Relaxed structures: amorphous Sb22As19Se59

A learned potential made each cell by melting and quenching, and DFT then relaxed it at 0 K.

A cell of the glass, with its volume free (As19Sb21Se58), relaxed in r2SCAN+rVV10:
98
Lattice="14.304 0 0 0 14.304 0 0 0 14.304" pbc="T T T"
Se 2.6 3.867 0.081
Se 13.946 6.659 0.585
As 6.596 13.058 0.967
As 1.727 1.841 1.061
Se 8.864 4.164 1.239
As 12.26 0.926 1.303
Sb 6.316 6.331 1.288
Se 3.939 7.498 1.347
Se 13.826 2.778 1.396
As 7.507 2.234 1.525
Se 10.342 11.733 1.511
Se 4.31 14.046 1.646
Se 13.916 10.734 1.787
Se 6.609 10.893 1.93
Sb 1.494 12.576 2.085
Se 9.253 0.723 2.403
Se 11.308 8.204 2.573
Sb 3.003 5.562 2.882
As 13.18 6.7 2.863
Se 5.366 4.508 2.951
Se 2.312 2.238 3.373
Se 2.796 10.79 3.449
Sb 12.111 11.766 3.389
Se 13.017 14.221 3.402
As 4.508 1.179 3.595
Se 0.676 8.083 3.699
Se 11.572 4.057 4.029
Sb 9.643 6.577 3.953
Se 7.876 8.565 4.007
As 7.558 0.239 4.052
As 4.671 12.02 4.358
Sb 10.465 1.968 5.185
Se 7.849 2.317 5.247
Se 3.366 6.558 5.382
Se 8.797 12.886 5.352
Se 3.758 14.035 5.389
As 0.966 6.755 5.706
Se 0.212 11.972 5.903
Se 0.065 2.876 6.021
As 6.754 7.871 6.03
As 13.421 9.817 6.012
Se 10.928 7.302 6.134
As 10.05 9.543 6.076
As 12.548 4.471 6.284
Se 4.526 10.582 6.325
Se 7.736 5.752 6.487
As 8.984 0.025 7.341
Se 10.735 3.34 7.394
Se 0.689 8.55 7.365
Sb 5.405 4.705 7.456
Sb 6.664 11.513 7.552
Se 8.213 9.143 7.686
Se 11.708 10.444 7.665
Se 12.51 0.462 7.981
Se 6.673 0.325 8.099
As 13.911 12.79 8.125
As 0.115 2.042 8.313
Se 1.786 13.812 8.323
Se 4.567 6.959 8.477
Se 2.934 3.067 8.557
Sb 1.534 5.267 8.912
Se 9.426 12.597 8.98
Se 13.497 4.142 9.4
Sb 3.21 10.774 9.565
Sb 11.871 7.658 9.669
Se 6.484 4.316 9.865
Se 5.814 10.883 9.94
Se 10.29 5.62 10.068
As 6.409 6.714 10.112
Se 9.185 1.865 10.348
Sb 7.681 13.969 10.475
Se 4.554 0.315 10.574
Se 14.239 11.382 10.943
Sb 2.227 13.17 10.861
Se 10.137 9.112 11.022
Sb 3.608 2.636 11.125
Se 2.314 5.612 11.351
Sb 11.338 0.792 11.484
As 9.072 7.007 11.615
Se 13.561 7.332 11.628
Se 1.158 1.777 11.704
Se 3.164 9.323 11.745
As 5.166 6.967 12.292
Sb 0.554 4.128 12.679
Sb 8.97 3.663 12.845
Se 9.816 13.434 12.821
Sb 0.978 10.164 12.939
Se 11.433 2.795 13.13
Se 5.995 12.339 13.093
Se 6.789 8.555 13.183
Se 5.944 4.96 13.352
Se 7.426 1.635 13.514
Sb 12.164 8.137 13.686
Sb 11.792 11.905 13.653
Se 10.085 6.567 13.783
Se 13.433 13.955 13.908
Se 2.397 12.138 13.957
Sb 4.963 10.168 14.219

A cell of the glass, with its volume free (As19Sb23Se60), relaxed in r2SCAN+rVV10:
102
Lattice="14.5492 0 0 0 14.5492 0 0 0 14.5492" pbc="T T T"
Sb 6.831 3.213 0.072
Se 4.768 9.481 0.443
Se 4.008 6.027 0.544
Sb 3.38 0.814 0.623
Se 10.582 10.234 0.63
Sb 12.952 7.888 0.679
Se 14.409 5.698 0.962
Sb 9.142 8.131 1.33
Se 4.305 13.018 1.254
Se 7.444 5.232 1.654
Se 1.077 0.652 1.891
Se 7.108 1.347 1.887
Se 11.132 6.592 2.013
As 3.721 7.975 2.018
Se 12.512 13.254 2.023
Sb 0.518 12.71 2.397
Se 13.828 9.119 2.823
As 11.13 11.372 2.752
Se 2.271 3.953 2.905
Se 9.285 12.957 2.892
As 1.097 6.065 3.042
Sb 7.331 11.165 3.108
Se 5.702 7.783 3.346
As 7.892 3.971 3.662
Se 8.871 9.304 3.916
Se 3.355 10.61 3.864
Se 10.343 1.421 4.202
As 4.897 2.192 4.164
As 1.199 2.437 4.508
As 13.733 5.269 4.524
Sb 11.933 8.538 4.647
Se 9.371 5.522 4.816
Se 5.777 4.365 4.865
Se 0.726 13.018 5.015
Sb 0.97 10.426 5.137
Se 6.52 0.792 5.254
Sb 4.862 13.305 5.267
Sb 4.577 8.931 5.43
As 11.076 13.991 5.426
Se 2.451 7.382 5.457
As 11.807 2.718 5.597
Se 6.811 11.614 5.615
Se 3.173 1.8 5.818
Se 13.46 7.02 6.134
Se 12.55 10.65 6.108
Se 0.484 4.075 6.157
Sb 7.63 6.808 6.271
Se 12.869 0.771 6.536
Se 9.221 8.693 7.115
Se 9.436 13.974 7.189
Sb 3.158 5.65 7.298
Se 10.453 3.355 7.54
Se 2.086 10.319 7.501
Sb 7.511 2.974 7.709
Se 4.703 13.624 7.868
Se 7.788 5.492 8.501
Se 4.844 7.269 8.455
Sb 1.644 12.72 8.455
Sb 13.224 9.738 8.556
Se 4.969 3.028 8.793
Sb 10.585 1.063 8.873
Se 1.273 6.282 9.03
Sb 5.167 11.321 8.988
Se 13.71 12.193 9.21
Se 13.581 3.619 9.291
Sb 9.785 7.908 9.518
Se 1.286 1.2 9.674
Se 10.987 10.202 9.817
Se 8.266 1.786 9.867
Sb 2.587 8.328 9.855
As 12.611 5.677 10.183
Se 7.073 12.655 10.193
Se 7.473 8.693 10.465
Se 3.111 11.941 10.55
As 4.931 4.671 10.601
Sb 3.62 1.072 10.967
As 0.293 2.834 11.189
Se 10.594 4.761 11.18
Se 0.217 8.836 11.331
Se 7.138 4.78 11.668
As 8.574 11.449 11.681
As 12.585 1.936 11.788
Se 3.978 7.113 11.753
Se 9.821 13.631 11.77
As 12.269 13.417 11.967
Se 3.61 3.381 12.163
Se 13.719 5.61 12.324
As 0.353 11.076 12.259
Sb 7.175 7.262 12.655
Se 6.302 0.404 12.889
Se 2.198 0.1 12.974
As 11.969 4.027 13.043
Se 12.647 11.342 13.1
Se 9.615 7.057 13.345
Sb 5.156 12.656 13.331
As 2.994 9.382 13.437
As 2.368 6.921 13.579
Se 12.677 0.476 13.719
Se 9.179 2.533 13.699
Se 7.428 11.431 13.864
Sb 8.453 0.149 14.463
Se 1.062 10.448 14.505

A cell of the glass, with its volume free (As19Sb21Se58), relaxed in r2SCAN+rVV10:
98
Lattice="14.2368 0 0 0 14.2368 0 0 0 14.2368" pbc="T T T"
Se 3.614 11.555 0.073
As 12.011 11.505 0.234
As 3.114 13.936 0.192
Se 10.257 4.535 0.326
Sb 13.043 7.787 0.58
Se 9.87 8.056 0.559
Se 2.198 3.047 0.729
As 10.381 2.23 0.952
Se 8.039 1.604 1.127
Se 7.965 11.947 1.154
Sb 1.434 11.113 1.431
Se 1.415 7.656 1.503
Se 11.346 13.367 1.527
Se 1.083 13.713 1.535
Se 4.738 0.077 1.927
Se 5.636 3.898 1.95
Se 12.274 9.888 1.993
Sb 0.402 4.639 2.193
As 4.482 6 2.283
Sb 6.691 9.431 2.431
Se 13.084 2.678 2.748
Sb 3.719 2.323 2.76
As 9.42 12.606 2.875
Se 6.563 6.865 3.127
As 8.184 0.553 3.25
Se 12.869 6.647 3.366
Se 9.006 9.097 3.58
Sb 11.19 4.662 3.675
Se 2.466 10.927 3.838
Se 10.129 1.665 4.19
Se 1.872 4.575 4.382
Sb 0.589 9.285 4.564
Se 5.893 10.815 4.576
Se 1.102 1.118 5.136
Se 9.691 6.124 5.516
Sb 8.189 10.39 5.7
Se 4.638 14.039 5.735
Se 12.348 3.682 5.812
As 0.385 5.825 5.866
As 5.37 7.988 5.967
Se 2.003 7.713 6.051
Sb 11.979 11.761 6.129
Se 7.099 2.896 6.157
Sb 3.183 1.932 6.368
As 9.356 2.073 6.451
Se 4.949 5.643 6.486
Se 8.67 13.986 6.655
Se 14.088 10.407 6.775
Se 7.506 8.201 7.03
Sb 1 13.543 7.045
As 10.848 5.031 7.264
Se 12.65 13.918 7.41
Se 3.565 11.001 7.454
Sb 6.285 0.344 7.672
Se 1.084 4.58 7.933
Se 12.364 6.827 7.926
Se 10.668 10.432 7.913
Sb 6.891 4.86 8.066
As 4.193 8.821 8.072
Se 6.699 11.983 8.377
Se 2.244 1.011 8.633
Sb 3.164 6.017 9.309
Se 5.177 3.344 9.363
Sb 9.014 12.758 9.406
As 13.552 5.46 9.548
Se 12.434 3.349 9.704
As 5.98 9.254 9.749
Sb 3.731 12.197 9.842
Se 1.097 11.888 9.905
Se 8.521 1.057 10.017
Se 1.56 8.031 10.02
Sb 12.31 10.13 10.096
Se 5.927 6.937 10.393
Se 8.857 4.286 11.046
As 9.247 6.73 11.048
Se 9.995 9.556 11.085
Se 12.139 12.521 11.183
Se 4.331 10.127 11.283
Se 2.587 4.696 11.509
Se 0.563 0.883 11.619
Se 11.576 6.629 11.698
Se 5.28 0.403 11.829
Sb 5.186 4.394 11.802
Se 7.935 12.272 11.863
As 0.217 12.788 11.969
Sb 11.325 4.045 12.091
As 7.688 0.406 12.182
As 1.005 7.27 12.203
Se 13.978 9.331 12.778
Se 11.14 1.418 12.99
Se 7.177 9.224 13.03
Se 13.819 4.212 13.146
Se 5.111 2.234 13.288
As 8.191 7.079 13.359
Sb 9.477 10.443 13.607
As 2.745 8.256 13.822
Sb 13.872 1.748 13.972
Se 4.607 6.75 14.173

A cell of the glass, with its volume free (As19Sb23Se60), relaxed in r2SCAN+rVV10:
102
Lattice="14.5897 0 0 0 14.5897 0 0 0 14.5897" pbc="T T T"
Sb 0.14 1.679 0.11
As 9.718 11.786 0.066
Se 8.046 10.048 0.248
Se 8.131 6.611 0.627
Se 2.198 0.366 1.133
Se 0.05 4.12 1.173
Se 13.651 10.903 1.192
Se 12.706 0.708 1.431
Sb 11.812 3.193 1.743
Se 3.941 10.145 1.985
Se 2.042 7.181 2.149
Se 6.264 0.836 2.201
Se 3.713 3.724 2.21
Se 11.48 6.395 2.225
Sb 4.968 12.646 2.293
Se 9.247 2.655 2.424
Sb 8.498 14.116 2.482
As 9.066 6.338 2.883
Se 5.851 6.607 2.943
Sb 14.331 8.364 2.919
As 6.577 8.959 2.946
Sb 1.426 12.009 2.859
Sb 12.196 11.97 2.918
As 3.139 1.544 3.052
Sb 1.595 4.839 3.304
Se 7.13 12.018 3.555
Se 8.96 8.575 3.658
Se 1.006 1.896 4.105
Se 12.54 3.324 4.23
Se 14.104 13.21 4.339
Se 3.403 13.013 4.378
As 11.941 5.686 4.507
Se 1.312 9.853 4.55
Se 12.106 9.915 4.621
Sb 5.876 1.098 4.825
Se 6.543 3.613 4.827
Sb 9.047 2.905 5.019
Se 14.1 6.628 4.953
Se 5.422 9.306 5.067
As 5.642 6.9 5.318
Se 8.336 0.415 5.486
Se 3.358 6.178 5.63
Sb 13.908 10.989 6.127
As 1.336 1.764 6.542
Se 10.956 12.506 6.825
Se 3.657 2.278 6.884
Se 0.33 3.865 6.996
As 11.686 7.396 7.335
Se 9.797 8.89 7.341
Se 5.925 12.756 7.39
Se 12.885 0.799 7.581
Sb 4.374 4.743 7.565
As 7.106 10.704 7.651
As 10.574 0.087 7.762
Se 3.53 9.999 7.828
Se 13.456 8.865 8.027
As 3.592 12.376 8.22
Se 7.37 2.31 8.488
Sb 12.856 3.231 8.593
Se 8.983 5.633 8.553
Se 5.641 7.31 8.931
Sb 10.827 10.721 8.869
Se 2.374 5.442 9.042
Se 0.77 11.872 9.088
As 5.422 9.673 9.251
As 11.188 6.129 9.491
Se 8.404 11.497 9.57
Sb 0.363 0.284 9.872
As 5.787 1.102 9.924
As 8.306 3.861 10.093
Se 14.19 6.117 10.235
Sb 9.611 0.14 10.388
Se 4.098 2.761 10.449
Se 10.378 2.629 10.509
Se 4.272 12.395 10.535
As 12.946 13.098 10.523
As 3.827 6.56 10.604
Se 14.007 2.583 10.809
Se 11.128 8.238 10.819
Se 2.446 8.528 11.001
Sb 13.842 8.568 11.03
Sb 1.765 12.146 11.464
Se 7.954 7.994 11.795
Se 1.705 0.043 12.129
Se 6.823 1.178 12.113
Se 11.539 14.346 12.076
Se 9.916 11.255 12.3
As 7.673 10.296 12.389
Se 13.819 11.873 12.38
Se 10.234 5.156 12.64
Sb 14.253 5.202 12.706
Sb 4.828 2.705 12.941
Se 6.097 4.993 12.855
Se 2.316 5.237 12.937
Sb 10.03 7.686 13.338
Se 13.737 7.635 13.592
Sb 2.283 7.805 13.627
Se 4.92 8.13 13.777
Se 2.219 10.944 13.79
Sb 8.251 4.225 14.096
As 4.571 10.451 14.246
Se 8.245 13.668 14.474

A cell of the glass, with its volume free (As19Sb21Se58), relaxed in r2SCAN+rVV10:
98
Lattice="14.3272 0 0 0 14.3272 0 0 0 14.3272" pbc="T T T"
Se 4.281 12.779 0.198
Se 5.897 1.32 0.285
Se 11.081 3.245 0.449
As 8.112 2.427 0.456
Se 3.185 7.338 0.467
As 14.023 0.294 0.888
Sb 5.747 7.488 0.948
Se 0.113 12.257 0.886
As 4.152 2.798 1.063
Se 12.789 9.072 1.051
Sb 10.473 5.637 1.321
As 2.695 9.515 1.338
As 13.962 6.986 1.399
Se 11.755 14.225 1.719
Sb 6.052 11.874 1.953
Se 8.648 1.165 2.394
Se 5.407 4.388 2.36
As 10.943 2.004 2.533
Se 1.782 4.856 2.486
Se 1.204 0.753 2.748
Sb 14.274 3.032 2.898
Sb 9.561 9.741 2.865
Se 12.482 5.89 2.97
Se 4.428 9.906 2.953
Se 8.887 4.747 3.14
As 13.275 10.003 3.305
Se 8.973 12.065 3.704
Se 4.786 13.249 3.753
As 3.607 4.473 4.039
Se 0.65 8.43 4.005
Se 7.593 8.511 4.085
As 5.861 0.997 4.317
Se 1.633 12.246 4.452
Se 3.993 6.764 4.628
Se 11.436 9.051 4.58
Se 12.755 13.144 4.872
Sb 9.059 6.575 5.044
Se 0.078 2.884 5.478
Sb 2.053 9.997 5.649
Se 7.568 0.104 5.777
Sb 6.948 11.855 5.821
Se 4.074 1.437 5.897
As 14.094 5.199 5.915
Se 10.942 2.04 6.203
Se 7.25 5.118 6.248
As 0.311 12.982 6.349
Sb 10.726 13.779 6.37
Se 11.777 5.288 6.831
Sb 5.047 6.335 7.014
Se 5.642 8.888 7.098
Se 0.21 10.744 7.328
Se 4.779 12.451 7.444
Se 2.592 3.723 7.59
Se 1.558 7.292 7.654
As 5.255 0.428 7.799
Sb 10.505 10.363 7.899
Se 9.563 7.843 8.11
As 0.743 5.087 8.223
Se 8.24 11.584 8.194
As 11.89 7.227 8.301
Sb 9.995 3.082 8.376
Se 12.1 13.166 8.508
Se 8.387 1.071 9.064
Se 5.95 3.889 9.339
Se 3.648 0.68 9.649
Sb 5.802 9.344 9.684
As 2.121 8.081 9.879
Sb 3.524 3.258 9.997
Se 3.865 11.097 9.996
Se 11.661 2.17 10.188
Se 11.822 5.96 10.37
Se 4.328 7.282 10.412
Se 11.236 10.313 10.442
Sb 10.535 14.13 10.411
Sb 0.49 0.682 10.932
Sb 7.193 2.334 11.116
Se 0.97 11.836 11.231
Se 7.051 12.79 11.208
Se 1.294 6.376 11.305
Se 9.018 4.221 11.489
Sb 7.644 6.461 11.555
Se 0.127 3.178 11.663
As 2.508 10.085 11.715
As 9.135 10.085 11.66
Sb 13.326 7.49 11.833
Se 12.685 14.107 12.363
Se 2.154 0.591 12.923
Se 9.34 7.969 12.899
Sb 13.27 11.625 12.952
Se 9.194 0.988 13.116
Se 3.533 4.022 13.384
Se 6.071 9.561 13.537
Sb 7.812 13.084 13.514
Se 9.874 11.336 13.577
As 1.422 2.79 13.654
Se 6.561 5.547 13.718
Se 13.17 5.745 13.744
As 3.92 10.607 13.789

A cell of the glass, with its volume free (As19Sb23Se60), relaxed in r2SCAN+rVV10:
102
Lattice="14.4272 0 0 0 14.4272 0 0 0 14.4272" pbc="T T T"
As 13.769 0.967 0.805
Se 2.361 9.924 0.784
Se 11.682 10.013 1.034
Sb 2.299 12.903 1.044
Se 5.924 13.219 1.083
As 6.526 8.39 1.243
Se 12.301 4.776 1.283
Sb 12.104 12.521 1.724
Se 9.248 0.141 1.8
Se 1.49 1.001 1.757
Sb 4.255 3.611 1.776
As 10.553 2.259 2.007
Se 8.833 5.57 1.989
As 7.25 11.464 2.072
Se 6.639 2.563 2.363
As 0.641 9.684 2.412
Se 0.231 12.178 2.715
Se 5.061 5.903 2.767
Sb 8.704 8.026 2.824
Se 5.525 9.974 2.828
Se 12.609 1.365 2.918
Se 0.914 6.413 2.886
As 5.07 14.26 3.115
As 13.525 4.873 3.397
As 7.155 5.02 3.663
Se 3.427 12.63 3.743
As 11.758 6.636 3.925
Se 11.131 11.741 4.031
As 8.848 0.289 4.157
Se 2.86 3.371 4.22
Se 2.113 9.391 4.294
Se 9.257 2.461 4.734
Se 6.786 13.505 4.706
Se 7.215 7.297 4.861
Se 13.14 8.349 4.977
As 1.042 7.336 5.119
As 10.898 13.777 5.264
Sb 3.314 1.173 5.548
Se 10.807 5.279 5.632
Se 9.736 9.261 5.849
Se 0.804 0.742 6.017
Sb 5.059 4.304 5.984
Se 0.329 4.434 6.458
Se 3.779 6.433 6.728
Sb 4.093 10.714 6.744
As 1.068 12.878 6.672
As 11.771 9.571 6.976
Se 6.633 10.941 7.106
Se 9.816 12.682 7.124
Sb 9.142 6.966 7.154
Se 7.391 4.184 7.449
Se 3.953 2.634 7.665
Se 3.292 13.012 7.735
Sb 8.078 0.002 8.002
Sb 12.686 4.947 8.006
Se 11.441 2.624 8.1
Sb 2.094 5.241 8.324
Se 0.605 7.513 8.534
Se 13.932 13.034 8.518
Se 11.293 8.022 8.629
Se 3.828 9.429 9.007
As 6.784 12.28 9.126
As 14.318 0.911 9.253
Se 7.026 7.615 9.262
As 1.468 9.594 9.341
Sb 7.083 5.042 9.839
Se 8.653 11.053 10.031
Se 9.762 5.496 10.068
Se 2.12 0.757 10.21
Se 9.06 0.533 10.362
Se 13.793 4.261 10.422
Sb 10.586 12.858 10.528
Se 4.198 5.558 10.553
Sb 11.6 2.812 10.686
Se 5.602 1.49 10.754
Sb 2.013 12.662 10.924
Se 12.958 0.6 11.236
As 9.086 7.556 11.202
Se 12.57 10.108 11.443
Sb 12.773 7.404 11.69
Sb 5.188 7.684 11.711
Se 2.021 9.407 11.732
Se 4.397 12.224 11.808
Sb 3.797 2.87 12.13
As 5.643 14.182 12.458
Sb 1.77 6.216 12.656
Se 7.438 6.834 12.827
Se 10.316 12.828 13.134
Se 10.729 7.033 13.184
Sb 10.402 10.205 13.169
Se 0.584 12.93 13.164
Sb 0.153 10.184 13.478
Se 9.143 3.492 13.594
Se 5.63 4.122 13.613
Se 3.946 0.788 13.866
Se 10.754 1.795 13.931
Sb 13.599 3.371 13.928
Se 3.828 6.997 13.974
Se 14.16 7.356 13.956
Sb 7.07 2.034 14.21
Se 1.643 4.15 14.358
Se 7.455 10.283 14.363
